Relaxed structures: Hf3Mo on amorphous SiO2

The learned potential PET-MAD made the oxide and the electrode by melting and quenching. DFT then relaxed the atoms toward forces of 0.1 eV/Å.

A periodic stack of oxide and electrode (Hf44Mo14O68Si34), relaxed in r2SCAN:
160
Lattice="10.5 0 0 0 10.5 0 0 0 25.9286" pbc="T T T"
O 4.709 9.881 0.006
O 3.766 1.824 0.178
O 8.173 2.993 0.166
Si 1.839 7.167 0.215
O 3.441 7.468 0.173
O 1.359 5.605 0.261
O 6.046 7.649 0.44
O 8.402 8.885 0.436
Si 4.63 8.424 0.725
Si 2.473 2.473 0.868
O 6.256 1.258 1.011
Si 7.425 7.889 1.262
Si 7.584 2.108 1.391
O 1.279 8.084 1.434
O 8.295 6.535 1.629
O 1.676 1.357 1.711
O 2.922 3.658 1.88
O 8.672 1.063 2.01
O 4.451 8.63 2.336
O 7.101 3.203 2.496
O 6.932 8.322 2.764
Si 1.115 8.733 2.925
O 10.099 9.376 2.906
Si 8.379 6.171 3.195
Si 9.37 0.3 3.275
Si 1.618 1.082 3.305
O 2.039 10.004 3.415
Si 3.157 3.651 3.481
Si 5.481 8.414 3.59
O 4.749 3.705 3.731
O 0.09 1.233 3.833
Si 6.186 2.986 3.811
O 9.395 4.971 3.771
O 6.928 5.775 3.839
O 1.547 7.509 3.914
O 2.529 2.229 4.04
O 6.01 1.429 4.054
O 2.445 4.949 4.14
O 9.067 7.24 4.278
O 8.28 0.118 4.454
O 4.826 7.343 4.597
O 5.779 9.578 4.644
Si 1.973 6.305 4.906
Si 6.739 0.302 4.952
O 6.996 3.531 5.135
Si 9.593 5.926 5.128
Si 6.881 5.142 5.342
O 0.569 5.96 5.729
O 5.47 5.447 6.042
O 8.284 5.62 6.147
O 2.971 6.654 6.135
Si 4.663 7.106 6.315
O 6.726 0.643 6.533
Hf 2.188 3.116 7.521
Hf 7.833 2.194 7.561
Hf 0.268 0.602 7.721
Hf 5.065 4.805 8.092
Hf 4.439 1.817 8.263
Hf 1.733 5.965 8.371
Hf 7.99 5.489 8.465
Hf 6.364 10.088 8.48
Mo 5.387 7.423 8.829
Hf 10.271 3.546 8.896
Hf 3.333 9.439 8.931
Mo 9.119 0.758 9.617
Mo 6.559 3.01 9.695
Hf 0.646 8.822 9.826
Hf 1.584 1.508 10.094
Mo 10.023 6.236 10.08
Hf 8.179 8.364 10.215
Hf 3.523 3.879 10.333
Hf 3.188 6.86 10.736
Mo 4.49 1.005 10.765
Hf 6.246 5.769 10.964
Hf 7.162 0.645 11.385
Hf 8.744 3.364 11.404
Hf 5.332 8.729 11.372
Hf 1.003 4.64 11.565
Hf 2.552 9.924 11.969
Hf 9.946 10.296 12.389
Mo 2.815 2.324 12.569
Hf 5.749 3.17 12.577
Hf 8.825 6.423 12.557
Hf 0.998 7.71 12.818
Mo 7.408 8.822 13.311
Hf 4.928 0.311 13.564
Hf 3.416 5.086 13.586
Hf 0.481 2.466 13.969
Hf 6.336 6.344 14.221
Hf 3.964 8.142 14.251
Hf 7.642 0.949 14.375
Hf 8.245 3.804 14.439
Hf 0.263 5.473 14.642
Hf 1.633 10.146 14.797
Mo 3.171 2.233 15.041
Hf 9.546 8.386 15.089
Mo 5.477 3.676 15.382
Mo 1.943 7.516 15.855
Mo 9.793 0.777 15.989
Hf 6.517 9.079 15.97
Mo 4.964 0.923 16.223
Mo 2.283 4.407 16.206
Hf 8.232 5.806 16.508
Hf 4.478 6.144 16.491
Hf 10.141 3.463 16.849
Mo 1.486 1.28 16.914
Hf 7.196 2.398 17.028
Hf 3.352 9.32 17.34
Hf 0.675 6.222 17.613
Hf 3.923 3.147 17.747
Hf 0.299 9.287 17.736
O 2.114 10.282 18.966
Si 4.285 8.311 19.803
O 7.465 0.173 19.872
O 2.84 2.163 19.922
O 4.391 4.188 19.951
O 9.705 9.138 19.992
O 5.125 6.843 20.1
Si 2.321 0.647 20.314
O 5.215 9.681 20.27
O 5.387 1.912 20.426
Si 6.068 0.476 20.683
Si 8.241 9.555 20.739
Si 4.084 2.791 20.788
Si 4.829 5.495 20.895
O 0.878 0.568 21.058
O 3.325 8.317 21.225
Si 10.478 9.787 21.349
O 7.271 8.427 21.396
O 3.351 0.337 21.566
O 6.054 4.865 21.821
O 3.55 5.638 21.912
O 9.068 10.267 21.98
O 6.647 0.661 22.222
O 3.638 3.084 22.308
O 0.591 8.606 22.251
Si 3.612 9.417 22.376
Si 6.513 8.323 22.867
O 5.124 9.207 22.992
Si 3.41 4.519 23.082
O 5.969 6.884 23.281
Si 6.083 5.296 23.419
O 7.991 2.636 23.493
Si 7.089 1.288 23.645
O 2.525 9.498 23.621
O 1.974 4.649 23.783
Si 1.033 8.851 23.802
O 7.75 8.549 23.886
O 4.696 4.716 24.078
O 7.366 4.921 24.327
O 5.667 1.469 24.421
O 10.255 9.591 24.523
O 9.933 4.317 24.644
O 7.99 0.42 24.685
Si 8.411 3.71 24.655
O 1.224 7.542 24.694
Si 8.654 9.47 24.853
Si 1.005 4.446 25.078
O 1.439 3.031 25.709
Si 5.096 0.96 25.849

A periodic stack of oxide and electrode (Hf44Mo14O68Si34), relaxed in r2SCAN:
160
Lattice="10.5 0 0 0 10.5 0 0 0 26.8386" pbc="T T T"
O 1.43 5.969 0.232
O 2.894 3.768 0.603
O 5.706 9.004 0.782
Si 7.118 8.246 0.868
O 8.303 9.317 1.141
Si 4.596 10.111 1.143
O 10.487 7.984 1.234
Si 0.816 6.634 1.579
O 3.366 9.274 1.795
Si 9.677 9.182 1.986
O 10.426 0.112 2.11
O 5.297 0.724 2.063
Si 2.837 3.142 2.114
O 7.048 7.154 2.097
O 2.035 1.707 2.2
O 10.401 5.481 2.295
O 1.955 7.148 2.619
O 4.292 2.968 2.767
O 4.521 7.089 2.822
Si 0.616 1.33 2.935
O 10.304 2.764 2.933
Si 3.234 8.081 2.876
O 2.013 4.178 3.046
Si 0.412 4.255 3.25
Si 5.13 1.695 3.343
Si 6.006 7.494 3.287
O 9.332 8.682 3.483
O 6.148 9.122 3.632
O 6.553 2.223 3.911
O 3.18 8.816 4.314
O 4.24 0.867 4.443
O 0.775 0.83 4.484
O 0.126 4.679 4.778
O 8.042 4.327 4.945
O 6.266 7.134 4.885
Si 9.265 8.406 5.052
Si 6.358 8.776 5.239
Si 3.772 10.031 5.226
Si 7.103 2.993 5.267
O 9.104 6.813 5.29
Si 9.291 5.184 5.518
O 7.894 9.085 5.709
O 0.051 9.092 5.774
Si 0.894 0.034 5.904
O 5.791 3.481 6.047
O 5.105 9.445 6.017
O 8.008 1.958 6.132
O 2.502 10.351 6.195
O 9.466 5.187 7.133
O 0.182 0.651 7.209
Si 7.958 1.671 7.831
Hf 8.074 6.707 7.904
Hf 5.448 3.293 7.987
Hf 3.314 5.968 8.015
Hf 9.287 9.629 8.343
Hf 0.269 5.107 8.85
Hf 0.188 1.796 9.017
Mo 2.855 3.795 9.157
Hf 3.534 1.189 9.275
Hf 5.827 5.834 9.706
Hf 6.485 0.567 9.823
Hf 8.1 3.611 9.783
Hf 4.357 8.521 9.775
Mo 1.049 7.936 9.919
Mo 7.196 8.375 10.148
Mo 9.111 6.897 10.287
Mo 1.495 10.383 10.538
Hf 2.922 6.003 10.907
Hf 5.256 3.4 11.062
Hf 9.26 10.186 11.251
Hf 2.131 2.861 11.603
Mo 7.572 5.011 11.838
Hf 0.129 5.282 12.105
Hf 4.348 0.818 12.247
Mo 0.58 8.003 12.412
Hf 3.032 8.741 12.396
Hf 9.637 2.653 12.472
Mo 6.503 9.398 12.618
Hf 5.354 6.753 12.72
Hf 7.082 1.731 12.836
Hf 8.504 7.548 12.941
Hf 1.008 0.469 13.269
Hf 4.412 3.498 13.856
Hf 2.616 6.086 14.018
Hf 7.455 4.714 14.388
Hf 8.845 10.138 14.37
Hf 1.259 3.399 14.682
Mo 3.048 0.797 14.786
Mo 4.154 8.584 14.976
Hf 10.138 5.959 15.137
Hf 1.33 8.54 15.21
Mo 9.009 2.227 15.319
Hf 6.721 8.156 15.316
Hf 5.674 0.621 15.429
Hf 4.943 5.658 15.964
Hf 0.54 0.629 16.325
Mo 9.183 8.399 16.468
Hf 6.684 3.289 16.796
Hf 3.558 2.696 16.86
Hf 2.005 5.43 16.976
Mo 3.533 7.594 17.247
Hf 8.231 0.418 17.319
Hf 9.924 3.635 17.265
Hf 7.719 6.099 17.265
Hf 3.169 10.169 17.421
Mo 5.488 1.313 18.076
Hf 0.706 8.211 18.122
Hf 5.909 9.032 18.218
Hf 4.915 4.74 18.747
O 0.101 3.123 19.406
Si 4.126 2.142 20.012
O 6.067 9.455 20.181
O 2.494 2.081 20.363
Si 0.934 2.053 20.486
O 5.997 5.645 20.537
O 0.086 8.242 20.503
O 0.349 0.537 20.558
Si 10.144 4.078 20.725
O 8.536 4.144 20.798
O 4.52 3.666 20.857
O 0.23 5.587 20.932
O 4.659 1.079 21.176
Si 7.504 5.315 21.225
O 8.372 6.684 21.207
Si 9.981 6.951 21.386
Si 0.303 9.67 21.41
Si 5.401 10.172 21.447
O 0.392 3.027 21.713
Si 5.223 4.753 21.813
O 4.303 9.127 22.09
O 1.649 9.44 22.268
O 9.426 9.673 22.285
O 6.707 4.654 22.524
O 6.508 0.034 22.614
O 4.17 5.383 22.822
O 10.178 7.357 22.961
Si 3.017 9.01 23.046
Si 9.248 8.606 23.522
O 2.905 7.492 23.629
O 7.802 7.919 23.767
O 0.04 1.586 23.92
Si 3.907 6.323 24.131
Si 6.462 0.368 24.19
O 3.206 9.957 24.326
O 5.151 1.287 24.557
O 5.348 6.964 24.565
O 7.923 0.961 24.681
O 9.701 9.538 24.787
Si 9.526 0.682 24.892
Si 6.614 7.927 24.887
O 6.163 9.475 24.982
O 2.489 1.767 25.133
Si 3.728 0.723 25.164
Si 0.92 2.167 25.221
O 3.223 5.391 25.279
O 1.035 3.765 25.573
O 10.349 1.314 26.207
Si 2.156 4.716 26.327
O 7.288 7.477 26.294
O 3.987 0.335 26.693

A periodic stack of oxide and electrode (Hf44Mo14O68Si34), relaxed in r2SCAN:
160
Lattice="10.5 0 0 0 10.5 0 0 0 27.1236" pbc="T T T"
O 0.765 2.489 0.223
Si 3.081 5.703 0.179
O 3.735 7.173 0.174
O 1.147 8.453 0.245
Si 1.674 9.947 0.153
Si 0.383 7.059 0.359
O 1.489 5.877 0.503
Si 3.924 3.097 1.229
O 3.803 4.725 1.262
O 6.407 8.673 1.366
O 1.398 0.278 1.511
O 9.866 7.244 1.587
Si 1.208 1.885 1.679
O 5.267 2.505 1.898
O 2.644 2.524 2.045
O 7.101 0.563 2.301
Si 6.899 9.474 2.693
O 0.103 2.146 2.829
Si 6.353 1.876 2.919
Si 9.485 7.665 3.092
O 8.349 8.834 3.133
O 7.284 3.128 3.421
O 8.892 6.314 3.748
O 5.711 9.355 3.826
O 0.378 7.998 3.912
O 5.76 1.317 4.308
Si 10.468 2.63 4.372
O 0.057 4.257 4.365
O 3.394 0.397 4.603
O 3.73 2.989 4.849
Si 4.996 10.474 4.822
Si 9.56 5.421 4.91
Si 7.688 3.284 5.003
O 4.832 5.522 4.959
O 9.012 2.269 5.082
O 2.35 6.353 5.095
O 1.229 1.972 5.162
Si 1.066 7.379 5.268
Si 2.83 1.718 5.381
Si 4.803 3.978 5.544
O 8.306 4.673 5.592
O 6.253 3.323 5.818
O 10.381 6.417 5.892
Si 3.661 6.07 6.006
O 1.618 8.537 6.22
O 5.122 10.197 6.381
O 3.857 4.564 6.831
O 3.001 1.632 7.017
O 3.775 7.192 7.163
Si 2.335 8.308 7.747
Hf 4.344 0.143 8.233
Hf 1.401 1.669 8.516
Hf 3.886 3.548 8.736
Hf 8.166 6.977 8.842
Hf 9.178 4.036 8.929
Mo 0.463 6.868 9.222
Hf 9.516 10.268 9.273
Hf 4.77 7.189 9.373
Mo 6.931 9.366 9.671
Hf 6.331 1.934 9.951
Mo 1.523 3.99 10.029
Mo 6.842 4.947 10.001
Hf 2.142 9.364 10.015
Mo 9.993 2.283 10.67
Hf 3.167 1.52 10.934
Mo 9.824 8.237 10.928
Hf 2.257 6.515 11.097
Mo 5.154 9.836 11.082
Hf 4.654 4.549 11.452
Hf 9.739 5.537 11.571
Hf 6.974 7.353 11.609
Mo 7.954 3.39 11.755
Hf 8.028 0.221 11.961
Hf 0.527 0.088 12.199
Hf 1.809 3.872 12.672
Hf 3.114 9.485 12.939
Hf 5.498 1.852 12.967
Hf 4.326 6.892 13.385
Hf 9.778 2.354 13.551
Hf 6.692 5.015 13.583
Hf 9.143 8.092 13.605
Hf 1.307 6.793 14.024
Hf 5.998 9.394 13.969
Hf 2.636 1.517 14.589
Hf 4.185 4.119 14.82
Hf 9.331 5.071 14.778
Mo 7.491 2.613 15.029
Mo 7.157 7.24 15.232
Hf 8.441 0.022 15.268
Mo 1.313 4.348 15.47
Hf 0.918 9.564 15.479
Hf 5.321 1.283 16.029
Hf 3.856 9.008 16.073
Hf 0.073 1.957 16.335
Mo 5.003 6.58 16.25
Hf 9.725 7.382 16.62
Hf 6.998 4.792 16.701
Hf 2.257 6.403 16.906
Hf 3 3.025 17.31
Mo 2.285 0.49 17.402
Hf 6.687 9.06 17.402
Mo 9.751 10.142 17.737
Hf 7.516 1.886 17.873
Hf 10.212 4.464 17.858
Hf 4.26 7.729 18.65
Hf 1.292 8.627 18.606
Hf 4.848 0.419 18.863
Hf 0.51 1.339 19.378
Si 8.055 10.225 19.451
O 6.206 2.201 19.682
O 10.387 3.403 19.823
O 7.971 0.7 20.908
O 1.054 5.422 20.948
O 0.853 8.177 20.87
O 0.849 0.371 21.08
Si 6.598 1.534 21.095
O 5.345 0.399 21.24
Si 0.189 4.06 21.255
Si 1.088 6.801 21.774
Si 0.518 9.54 21.847
O 9.365 4.489 22.133
O 1.036 3.073 22.247
O 9.48 9.375 22.27
O 6.581 2.345 22.526
O 2.498 6.982 22.552
O 4.178 8.961 22.664
Si 5.346 10.05 22.658
O 10.356 6.779 22.835
O 6.802 9.357 22.822
O 1.544 9.334 23.105
Si 2.83 8.372 23.338
Si 9.721 5.406 23.439
Si 8.331 9.443 23.379
O 5.07 0.672 23.808
Si 1.051 3.22 23.87
Si 5.882 2.085 23.989
O 8.515 0.302 24.221
O 0.461 4.691 24.213
O 4.987 3.356 24.424
O 8.485 5.694 24.436
O 8.546 8.247 24.417
O 2.507 2.98 24.472
O 0.098 2.188 24.644
O 3.047 8.119 24.908
O 6.826 1.868 25.289
Si 3.703 3.518 25.395
Si 8.606 7.004 25.411
Si 7.934 0.759 25.659
O 3.364 5.04 25.837
O 5.383 8.672 25.975
O 0.9 0.201 26.075
Si 0.102 1.609 26.143
O 10.026 6.821 26.145
Si 3.833 8.431 26.286
O 7.474 7.249 26.536
O 7.5 9.972 26.517
O 9.062 1.454 26.566
O 3.881 2.663 26.775
Si 6.699 8.634 26.902
O 3.254 9.789 26.962

A periodic stack of oxide and electrode (Hf44Mo14O68Si34), relaxed in r2SCAN:
160
Lattice="10.5 0 0 0 10.5 0 0 0 25.7181" pbc="T T T"
O 3.271 8.994 0.235
O 6.189 5.301 0.322
Si 7.542 4.401 0.447
O 0.47 3.473 0.521
Si 4.6 5.607 0.638
O 2.871 2.297 0.806
O 8.896 5.189 0.875
Si 10.328 4.655 1.415
O 8.025 8.752 1.415
O 0.809 5.932 1.452
O 4.281 6.926 1.529
O 7.398 3.287 1.61
O 4.162 4.403 1.624
Si 3.448 8.3 1.713
Si 3.846 2.869 1.944
O 5.227 2.033 2.062
O 1.961 8.08 2.305
Si 0.863 6.986 2.68
Si 6.505 2.69 2.802
Si 8.799 8.815 2.845
O 4.173 9.259 2.781
O 9.559 10.244 2.806
O 9.898 7.629 2.905
O 10.215 4.152 2.965
O 0.981 1.467 3.342
O 3.222 2.768 3.42
O 7.326 1.588 3.669
O 6.045 3.843 3.895
Si 10.45 0.39 3.964
O 1.255 6.074 3.973
O 7.841 8.798 4.148
Si 2.025 2.232 4.319
Si 0.436 4.715 4.312
Si 4.454 9.195 4.384
O 5.461 7.951 4.656
O 5.17 0.11 4.756
O 0.756 9.758 4.75
O 9.522 1.195 5.048
O 1.342 3.551 4.976
Si 8.005 1.645 5.143
Si 6.966 7.973 5.278
O 3.135 9.085 5.297
O 9.816 5.045 5.42
O 7.718 6.518 5.444
O 2.439 1.224 5.532
Si 6.227 3.735 5.507
O 7.805 3.19 5.673
Si 1.898 9.963 5.95
O 5.278 2.483 6.078
Si 9.384 6.627 6.134
Si 5.488 0.839 6.153
O 7.162 0.778 6.276
O 5.829 4.858 6.567
O 6.809 8.38 6.839
O 4.615 0.306 7.357
Hf 9.602 4.124 7.407
Hf 7.066 6.174 7.729
Hf 2.261 1.78 7.768
Hf 0.162 10.077 8.168
Hf 5.362 3.478 8.47
Hf 9.829 7.038 8.635
Hf 7.949 1.04 8.704
Mo 7.851 8.92 8.661
Hf 1.911 4.798 9.05
Mo 0.186 2.463 9.26
Hf 4.568 0.275 9.424
Hf 1.983 8.146 9.792
Hf 8.096 4.123 9.887
Hf 4.98 7.466 10.014
Mo 3.417 2.801 10.119
Hf 1.753 0.487 10.574
Mo 6.436 2.166 10.734
Hf 9.755 9.161 10.803
Hf 7.747 6.968 11.009
Hf 10.424 5.699 11.202
Hf 6.729 9.892 11.226
Hf 5.424 4.56 11.393
Hf 9.254 1.647 11.531
Hf 2.742 5.95 11.758
Mo 3.614 9.11 11.818
Hf 1.41 3.186 12.006
Hf 4.171 1.411 12.447
Mo 8.45 4.432 12.647
Hf 5.319 7.29 12.913
Mo 0.944 0.501 13.14
Hf 1.089 8.222 13.065
Hf 8.817 9.959 13.569
Hf 7.056 2.278 13.688
Hf 3.596 4.121 14.058
Hf 0.827 5.249 14.097
Hf 8.679 7 14.057
Mo 9.876 2.158 14.316
Hf 6.019 9.928 14.307
Hf 6.39 5.065 14.672
Hf 3.209 10.199 14.963
Hf 3.118 6.999 15.077
Mo 1.759 2.495 15.266
Mo 9.169 4.336 15.38
Hf 0.422 10.094 15.686
Mo 5.749 7.667 15.751
Mo 0.402 7.314 16.004
Hf 4.708 2.141 16.083
Mo 8.146 8.643 16.251
Hf 8.011 0.698 16.409
Mo 7.322 3.261 16.467
Hf 1.743 4.846 16.995
Hf 8.162 6.167 17.143
Hf 10.345 2.207 17.234
Hf 4.938 5.449 17.235
Hf 5.214 9.821 17.241
Hf 2.436 8.302 17.558
Hf 2.452 0.785 17.744
Hf 10.133 9.389 18.226
Si 3.624 3.336 18.374
O 6.673 5.457 18.548
O 0.883 1.697 19.144
O 1.877 4.104 19.084
O 4.627 4.204 19.53
Si 6.186 4.519 19.782
O 7.155 3.21 19.87
Si 0.923 3.101 19.956
O 9.815 3.546 20.037
O 10.088 9.402 20.594
O 8.759 1.201 20.717
Si 8.497 2.815 20.664
O 8.349 7.141 20.861
O 6.321 5.399 21.142
O 1.388 3.031 21.514
Si 9.332 8.219 21.531
Si 9.429 0.108 21.657
Si 7.266 6.435 21.893
O 8.219 3.188 22.206
O 8.503 9.426 22.312
O 10.331 7.47 22.538
O 6.458 7.665 22.54
O 2.213 5.198 22.76
O 10.296 0.695 22.901
Si 1.313 3.852 22.9
O 8.107 5.683 23.048
Si 8.667 4.194 23.371
O 10.286 4.193 23.36
O 2.993 7.617 23.553
O 4.769 9.546 23.614
Si 6.057 8.523 23.831
Si 2.509 6.147 24.029
O 2.011 3.061 24.119
Si 0.129 7.699 24.129
O 0.827 9.165 24.232
Si 0.1 0.098 24.423
Si 3.887 8.523 24.543
O 7.943 3.72 24.739
O 1.049 6.5 24.665
O 7.158 9.27 24.68
O 5.213 7.567 24.863
O 9.28 7.76 25.015
O 3.552 5.507 25.091
O 1.025 1.047 25.286
O 9.292 10.378 25.341
Si 1.593 2.512 25.576
Si 8.439 9.028 25.597

A periodic stack of oxide and electrode (Hf44Mo14O68Si34), relaxed in r2SCAN:
160
Lattice="10.5 0 0 0 10.5 0 0 0 26.2134" pbc="T T T"
O 1.87 1.772 0.449
Si 1.165 6.061 0.433
Si 0.91 3.092 0.628
O 5.23 7.936 0.86
O 7.799 9.664 0.96
O 1.344 4.575 1.083
O 1.272 9.751 1.123
Si 5.967 5.048 1.392
O 7.236 6.121 1.624
O 0.807 7.16 1.577
O 10.321 2.643 1.755
O 4.538 5.683 1.83
Si 4.488 7.3 2.131
Si 1.537 8.498 2.139
O 3.07 8.03 2.322
O 6.587 4.046 2.556
Si 7.949 9.829 2.574
O 9.263 4.749 2.853
Si 7.735 5.194 2.892
O 9.447 10.422 2.878
O 6.758 0.282 3.149
Si 9.977 3.345 3.163
O 5.329 7.548 3.477
O 7.79 8.48 3.503
O 0.984 9.022 3.588
O 1.434 1.114 3.726
Si 0.266 10.458 3.851
O 8.961 2.404 4.003
O 0.811 3.61 4.033
Si 6.751 7.458 4.229
O 7.473 6.004 4.25
O 3.312 3.039 4.438
Si 1.818 2.465 4.596
Si 6.297 0.601 4.685
O 5.633 2.059 4.699
O 10.157 0.381 5.332
Si 8.972 1.547 5.38
Si 4.632 3.093 5.408
O 5.435 9.932 5.393
O 7.625 0.739 5.598
O 5.145 4.612 5.623
O 6.371 7.554 5.823
O 1.63 2.304 6.204
O 9.347 2.533 6.585
Si 5.486 8.834 6.673
O 4.261 2.598 6.931
Hf 5.506 5.852 7.144
O 6.827 9.172 7.643
Hf 0.447 1.371 7.694
Hf 2.465 3.729 7.676
Hf 9.038 3.951 8.082
Hf 3.311 7.97 8.262
Hf 8.182 7.791 8.694
Si 8.975 0.112 8.81
Hf 5.16 2.741 8.842
Mo 0.554 9.238 8.822
Hf 0.663 6.092 9.101
Hf 2.837 0.226 9.358
Hf 6.087 10.201 9.383
Mo 0.648 3.391 9.619
Hf 6.791 5.11 9.841
Hf 3.788 5.44 9.768
Mo 5.58 7.648 10.221
Hf 8.004 2.055 10.348
Mo 8.293 9.53 10.875
Hf 0.305 0.696 10.959
Hf 2.833 2.773 11.037
Hf 9.447 4.556 11.248
Hf 0.333 8.057 11.209
Mo 4.398 0.655 11.528
Hf 3.298 8.472 11.466
Hf 7.986 7.051 11.807
Hf 5.652 3.131 11.867
Hf 1.742 5.442 12.148
Hf 5.009 6.245 12.64
Hf 6.194 9.494 12.649
Hf 0.474 2.897 13.291
Hf 9.316 9.412 13.372
Hf 2.365 0.376 13.451
Hf 8.004 1.578 13.522
Hf 7.442 4.62 13.668
Mo 1.223 8.306 13.748
Hf 3.626 3.717 14.095
Hf 10.004 6.124 14.293
Mo 7.207 7.251 14.597
Hf 5.194 1.151 14.898
Hf 2.58 6.423 14.944
Hf 4.413 8.617 14.932
Mo 7.131 9.647 15.278
Hf 10.262 0.789 15.411
Mo 5.332 5.942 15.623
Mo 8.876 3.147 15.665
Mo 0.893 4.111 15.71
Mo 6.131 3.542 16.021
Hf 2.494 1.823 16.209
Hf 1.769 9.3 16.319
Hf 9.223 8.427 16.453
Hf 8.265 5.569 16.761
Hf 7.549 0.731 17.203
Hf 3.458 4.657 17.222
Hf 0.782 6.364 17.276
Mo 3.489 7.582 17.408
Hf 4.507 10.205 17.568
Mo 5.194 2.227 17.716
Hf 6.16 7.589 17.769
Hf 10.418 2.478 17.904
Si 7.623 3.165 18.056
O 8.065 4.669 18.833
O 2.303 6.23 18.828
O 1.262 2.505 19.383
O 6.312 6.494 19.488
Si 7.326 5.429 20.118
Si 2.146 6.551 20.436
O 2.462 0.399 20.644
O 2.649 8.094 20.748
Si 1.47 1.724 20.757
O 9.557 8.608 20.809
O 0.59 6.454 20.881
O 10.489 0.973 20.999
O 6.742 4.194 21.024
O 8.495 6.159 20.953
O 2.978 5.34 21.138
Si 9.699 7.093 21.445
Si 2.367 9.517 21.51
Si 9.996 10.006 21.563
O 2.044 2.86 21.857
O 4.566 3.421 22.22
Si 3.087 4.104 22.206
O 0.892 9.474 22.233
Si 6.191 3.38 22.318
O 8.615 10.327 22.34
O 6.781 1.837 22.499
O 3.368 9.731 22.764
O 9.668 7.035 23.073
Si 7.979 1.001 23.242
O 9.201 2.034 23.57
O 6.688 4.14 23.64
O 2.885 4.938 23.635
O 2.345 7.658 23.882
Si 2.798 9.217 24.19
Si 3.125 6.329 24.453
O 4.697 6.754 24.621
O 7.662 0.284 24.691
Si 9.339 6.878 24.656
O 1.691 10.218 24.825
O 8.137 5.817 24.947
O 6.575 8.534 25.002
Si 9.503 2.3 25.131
Si 7.319 4.421 25.08
O 9.074 8.396 25.218
O 4.016 9.222 25.241
O 0.249 3.302 25.368
O 0.099 6.243 25.454
Si 5.132 8.079 25.478
O 8.2 3.155 25.65
Si 7.825 9.39 25.559
O 10.06 0.892 25.844
O 2.626 6.266 25.992
O 6.044 4.529 26.096
Si 1.106 0.385 26.18
